Relaxed structures: Fm-3m ZrN(100) on Fd-3m MgCu2(100)

5 cells of ZrN(100) on 2 of MgCu2(100), with [031] along [001]; the film is strained by −4.2% and −4.2% in the plane and +1.3% along its normal. The learned potential PET-MAD placed the film on the substrate, for up to three pairs of terminations. DFT then relaxed up to 6 Å on each side of the interface, with the rest of the substrate held and the rest of the film rigid, and the same atoms of each slab alone.

The interface (28 Cu, 14 Mg, 30 N and 30 Zr atoms), relaxed in r2SCAN+rVV10:
102
Lattice="4.9071 4.9071 0 -4.9071 4.9071 0 0 0 38.4" pbc="T T F"
Mg -2.454 4.9 6.662
Mg 2.453 4.9 6.662
Cu 0.003 1.243 7.425
Cu 0.002 3.662 7.424
Cu 0.003 6.15 7.425
Cu 0.002 8.569 7.424
Mg -2.457 7.356 8.299
Mg 2.45 7.356 8.299
Cu -3.684 4.904 9.136
Cu -1.228 4.904 9.128
Cu 1.223 4.904 9.136
Cu 3.679 4.904 9.128
Mg -0.003 2.452 10.007
Mg -0.003 7.359 10.007
Cu -2.453 3.681 10.857
Cu 2.454 3.681 10.857
Cu -2.453 6.128 10.858
Cu 2.455 6.128 10.858
Mg -0.002 4.906 11.722
Mg 4.905 4.906 11.722
Cu -1.227 2.454 12.565
Cu 1.227 2.454 12.565
Cu -1.227 7.361 12.565
Cu 1.227 7.361 12.565
Mg 2.457 4.862 13.426
Mg -2.458 4.952 13.425
Cu -0.044 1.234 14.269
Cu -0.024 3.692 14.314
Cu 0.025 6.125 14.315
Cu 0.041 8.582 14.268
Mg -2.454 2.453 15.004
Mg 2.454 2.454 15.212
Cu 3.732 4.788 16.003
Cu -3.727 5.025 15.994
Cu 1.24 4.822 16.056
Cu -1.238 4.995 16.056
Mg -0.015 2.524 16.872
Mg 0.015 7.291 16.877
Cu -2.563 3.6 17.405
Cu 2.563 6.215 17.409
Cu 2.671 3.685 17.864
Cu -2.684 6.124 17.865
Zr 4.896 4.905 19.408
Zr -1.97 3.912 19.903
Zr 1.949 5.897 19.903
Zr 0.962 2.921 19.976
Zr -0.982 6.888 19.977
N -0.945 1.893 20.133
N 2.961 3.96 20.061
N -0.01 4.904 20.099
N -2.982 5.849 20.061
N 0.924 7.915 20.132
Zr -0.984 1.943 22.345
N 0.981 2.945 22.301
N -1.967 3.915 22.299
Zr 2.949 3.938 22.338
Zr -2.97 5.871 22.338
N 1.946 5.894 22.298
N -1.002 6.863 22.301
Zr 0.963 7.866 22.344
Zr -0.011 4.904 22.356
N 4.897 4.904 22.405
N -0.992 1.96 24.699
Zr 0.971 2.942 24.699
Zr -1.973 3.923 24.699
N 2.934 3.923 24.699
N -0.01 4.904 24.699
Zr 4.897 4.904 24.699
N -2.955 5.886 24.699
Zr 1.952 5.886 24.699
Zr -0.992 6.867 24.699
N 0.971 7.849 24.699
Zr -0.992 1.96 27.019
N 0.971 2.942 27.019
N -1.973 3.923 27.019
Zr 2.934 3.923 27.019
Zr -0.01 4.904 27.019
N 4.897 4.904 27.019
Zr -2.955 5.886 27.019
N 1.952 5.886 27.019
N -0.992 6.867 27.019
Zr 0.971 7.849 27.019
Zr 0.969 2.94 29.322
Zr -1.975 3.921 29.322
Zr 4.895 4.903 29.322
Zr 1.951 5.884 29.322
Zr -0.994 6.866 29.322
N -0.992 1.958 29.36
N 2.934 3.921 29.36
N -0.01 4.902 29.36
N -2.954 5.884 29.36
N 0.971 7.847 29.36
Zr -0.992 1.96 31.547
Zr 2.933 3.923 31.547
Zr -0.011 4.904 31.547
Zr -2.955 5.885 31.547
Zr 0.971 7.848 31.547
N 0.972 2.941 31.789
N -1.972 3.923 31.789
N 4.898 4.904 31.789
N 1.954 5.885 31.789
N -0.991 6.867 31.789

The strained slab of Fm-3m ZrN(100) alone (30 N and 30 Zr atoms), relaxed in r2SCAN+rVV10:
60
Lattice="4.9071 4.9071 0 -4.9071 4.9071 0 0 0 25.6" pbc="T T F"
N -0.992 1.963 6.91
N 2.933 3.925 6.91
N -0.011 4.907 6.91
N -2.955 5.888 6.91
N 0.97 7.851 6.91
Zr 0.97 2.944 7.068
Zr -1.974 3.925 7.068
Zr 4.896 4.907 7.068
Zr 1.952 5.888 7.068
Zr -0.993 6.87 7.068
Zr -0.993 1.963 9.305
N 0.97 2.944 9.302
N -1.974 3.925 9.302
Zr 2.933 3.925 9.305
Zr -0.011 4.907 9.305
N 4.896 4.907 9.302
Zr -2.956 5.888 9.305
N 1.952 5.888 9.302
N -0.993 6.87 9.302
Zr 0.97 7.851 9.305
N -0.993 1.962 11.64
Zr 0.97 2.944 11.64
Zr -1.974 3.925 11.64
N 2.933 3.925 11.64
N -0.011 4.907 11.64
Zr 4.896 4.907 11.64
N -2.956 5.888 11.64
Zr 1.951 5.888 11.64
Zr -0.993 6.87 11.64
N 0.97 7.851 11.64
Zr -0.993 1.962 13.961
N 0.97 2.944 13.961
N -1.974 3.925 13.961
Zr 2.933 3.925 13.961
Zr -0.011 4.907 13.961
N 4.896 4.907 13.961
Zr -2.956 5.888 13.961
N 1.951 5.888 13.961
N -0.993 6.87 13.961
Zr 0.97 7.851 13.961
N -0.993 1.96 16.302
Zr 0.968 2.942 16.263
Zr -1.976 3.924 16.263
N 2.933 3.923 16.302
N -0.011 4.905 16.302
Zr 4.894 4.905 16.263
N -2.956 5.886 16.302
Zr 1.95 5.887 16.263
Zr -0.995 6.868 16.263
N 0.97 7.849 16.302
Zr -0.993 1.962 18.488
Zr 2.932 3.925 18.488
Zr -0.012 4.906 18.488
Zr -2.956 5.888 18.488
Zr 0.97 7.851 18.488
N 0.971 2.943 18.73
N -1.973 3.925 18.73
N 4.897 4.906 18.73
N 1.953 5.888 18.73
N -0.992 6.869 18.73

The interface (28 Cu, 14 Mg, 30 N and 30 Zr atoms), relaxed in r2SCAN+rVV10:
102
Lattice="4.9071 4.9071 0 -4.9071 4.9071 0 0 0 38.4" pbc="T T F"
Cu -0.004 1.273 6.886
Cu -0.001 3.638 6.886
Cu -0.004 6.18 6.886
Cu -0.001 8.545 6.886
Mg 2.447 2.456 7.553
Mg 2.448 7.363 7.553
Cu -3.681 4.907 8.495
Cu -1.235 4.907 8.489
Cu 1.227 4.907 8.495
Cu 3.673 4.907 8.489
Mg -0.003 2.451 9.357
Mg -0.003 7.359 9.357
Cu -2.454 3.679 10.192
Cu 2.453 3.679 10.192
Cu -2.455 6.136 10.191
Cu 2.452 6.136 10.191
Mg -0.001 4.905 11.07
Mg -0.001 9.812 11.07
Cu -1.227 2.454 11.908
Cu 1.227 2.454 11.908
Cu -1.227 7.361 11.908
Cu 1.227 7.361 11.908
Mg -2.454 4.907 12.718
Mg 2.453 4.908 12.777
Cu -0.089 1.204 13.607
Cu 0.088 3.704 13.608
Cu 0.058 6.14 13.644
Cu -0.058 8.582 13.645
Mg 2.413 7.323 14.424
Mg -2.413 7.399 14.424
Cu -3.646 4.93 15.182
Cu -1.261 4.885 15.182
Cu 3.665 4.865 15.564
Cu 1.242 4.95 15.563
Mg 0 2.454 16.027
Mg 0 7.362 16.393
Cu -2.563 3.454 16.832
Cu -2.343 6.363 16.831
Cu 2.046 3.692 17.57
Mg -0.558 4.676 17.577
Mg -4.349 5.14 17.577
Cu 2.861 6.125 17.569
Zr 0 2.455 19.6
Zr -2.94 3.414 19.619
Zr -1.966 6.404 19.616
N -0.967 4.427 19.819
Zr 3.894 4.396 19.831
N -3.939 5.391 19.819
Zr 1.014 5.422 19.831
N 1.962 3.424 19.908
N 2.946 6.394 19.909
N 0 7.362 19.943
N 0 2.455 22.085
N -2.946 3.442 22.102
Zr -0.989 4.419 22.13
N 3.92 4.423 22.119
Zr -3.918 5.4 22.13
N 0.987 5.395 22.119
N -1.961 6.376 22.103
Zr 1.956 3.416 22.16
Zr 2.951 6.402 22.16
Zr 0 7.362 22.163
Zr 0 2.455 24.49
Zr -2.944 3.437 24.49
N 1.963 3.437 24.49
N -0.981 4.418 24.49
Zr 3.926 4.418 24.49
N -3.926 5.4 24.49
Zr 0.982 5.4 24.49
Zr -1.963 6.381 24.49
N 2.945 6.381 24.49
N 0 7.362 24.49
N 0 2.455 26.811
N -2.944 3.437 26.811
Zr 1.963 3.437 26.811
Zr -0.981 4.418 26.811
N 3.926 4.418 26.811
Zr -3.926 5.4 26.811
N 0.982 5.4 26.811
N -1.963 6.381 26.811
Zr 2.945 6.381 26.811
Zr 0 7.362 26.811
Zr -0.001 2.454 29.113
Zr -2.946 3.435 29.113
Zr 3.924 4.417 29.113
Zr 0.98 5.398 29.113
Zr -1.964 6.38 29.113
N 1.963 3.435 29.152
N -0.981 4.416 29.152
N -3.925 5.398 29.152
N 2.945 6.379 29.152
N 0 7.361 29.152
Zr 1.963 3.436 31.338
Zr -0.982 4.418 31.338
Zr -3.926 5.399 31.338
Zr 2.944 6.381 31.338
Zr 0 7.362 31.338
N 0.002 2.455 31.581
N -2.943 3.437 31.581
N 3.927 4.418 31.581
N 0.983 5.399 31.581
N -1.961 6.381 31.581
